Relaxed crystal structures

RhBe4Ga (F-43m), relaxed in r2SCAN:
{"group": "F-43m", "cell": {"a": 6.109}, "sites": [["Rh", "4a", 0, 0, 0], ["Be", "16e", 0.6255, 0.6255, 0.6255], ["Ga", "4c", 0.25, 0.25, 0.25]]}

Hf6RhGa2 (P-62m), relaxed in r2SCAN:
{"group": "P-62m", "cell": {"a": 7.825, "c": 3.332}, "sites": [["Hf", "3g", 0.2615, 0, 0.5], ["Hf", "3f", 0.5984, 0, 0], ["Rh", "1a", 0, 0, 0], ["Ga", "2d", "1/3", "2/3", 0.5]]}

Nb6RhGa (Pm-3), relaxed in r2SCAN:
{"group": "Pm-3", "cell": {"a": 5.153}, "sites": [["Ga", "1a", 0, 0, 0], ["Rh", "1b", 0.5, 0.5, 0.5], ["Nb", "6f", 0.2542, 0, 0.5]]}

Zr6RhGa2 (P-62m), relaxed in r2SCAN:
{"group": "P-62m", "cell": {"a": 7.906, "c": 3.383}, "sites": [["Zr", "3g", 0.2598, 0, 0.5], ["Zr", "3f", 0.5944, 0, 0], ["Rh", "1a", 0, 0, 0], ["Ga", "2d", "1/3", "2/3", 0.5]]}

Ta6RhGa (Pm-3), relaxed in r2SCAN:
{"group": "Pm-3", "cell": {"a": 5.149}, "sites": [["Ga", "1a", 0, 0, 0], ["Rh", "1b", 0.5, 0.5, 0.5], ["Ta", "6f", 0.2524, 0, 0.5]]}

Hf5RhGa2 (I4/mcm), relaxed in r2SCAN:
{"group": "I4/mcm", "cell": {"a": 10.7, "c": 5.425}, "sites": [["Hf", "4b", 0, 0.5, 0.25], ["Hf", "16k", 0.0783, 0.2109, 0], ["Rh", "4a", 0, 0, 0.25], ["Ga", "8h", 0.1615, 0.6615, 0]]}

Ti6RhGa (Pm-3), relaxed in r2SCAN:
{"group": "Pm-3", "cell": {"a": 5.04}, "sites": [["Ga", "1a", 0, 0, 0], ["Rh", "1b", 0.5, 0.5, 0.5], ["Ti", "6f", 0.2499, 0, 0.5]]}

Ti6RhGa (F4132), relaxed in r2SCAN:
{"group": "F4_132", "cell": {"a": 10.053}, "sites": [["Ga", "8a", 0, 0, 0], ["Rh", "8b", 0.5, 0.5, 0.5], ["Ti", "48g", 0.125, -0.0035, 0.2535]]}

Zr6RhGa (F4132), relaxed in OFR2:
{"group": "F4_132", "cell": {"a": 10.882}, "sites": [["Ga", "8a", 0, 0, 0], ["Rh", "8b", 0.5, 0.5, 0.5], ["Zr", "48g", 0.125, -0.0032, 0.2532]]}

Ti6RhGa (Pmna), relaxed in r2SCAN:
{"group": "Pmna", "cell": {"a": 5.106, "b": 7.07, "c": 7.064}, "sites": [["Ga", "2a", 0, 0, 0], ["Rh", "2c", 0.5, 0.5, 0], ["Ti", "4g", 0.25, 0.2622, 0.25], ["Ti", "4h", 0, 0.8739, 0.3824], ["Ti", "4h", 0, 0.3761, 0.8691]]}

Ti6RhGa (P4/mmm), relaxed in r2SCAN:
{"group": "P4/mmm", "cell": {"a": 3.082, "c": 13.551}, "sites": [["Rh", "1a", 0, 0, 0], ["Ga", "1b", 0, 0, 0.5], ["Ti", "2h", 0.5, 0.5, 0.1149], ["Ti", "2g", 0, 0, 0.2455], ["Ti", "2h", 0.5, 0.5, 0.3763]]}

Ti6RhGa (P-6m2), relaxed in r2SCAN:
{"group": "P-6m2", "cell": {"a": 5.631, "c": 4.73}, "sites": [["Ga", "1c", "1/3", "2/3", 0], ["Rh", "1f", "2/3", "1/3", 0.5], ["Ti", "3j", 0.8292, 0.1708, 0], ["Ti", "3k", 0.1713, 0.8287, 0.5]]}

Ti6RhGa (P4/mmm), relaxed in r2SCAN:
{"group": "P4/mmm", "cell": {"a": 4.498, "c": 6.385}, "sites": [["Ga", "1a", 0, 0, 0], ["Rh", "1d", 0.5, 0.5, 0.5], ["Ti", "1c", 0.5, 0.5, 0], ["Ti", "1b", 0, 0, 0.5], ["Ti", "4i", 0, 0.5, 0.2574]]}
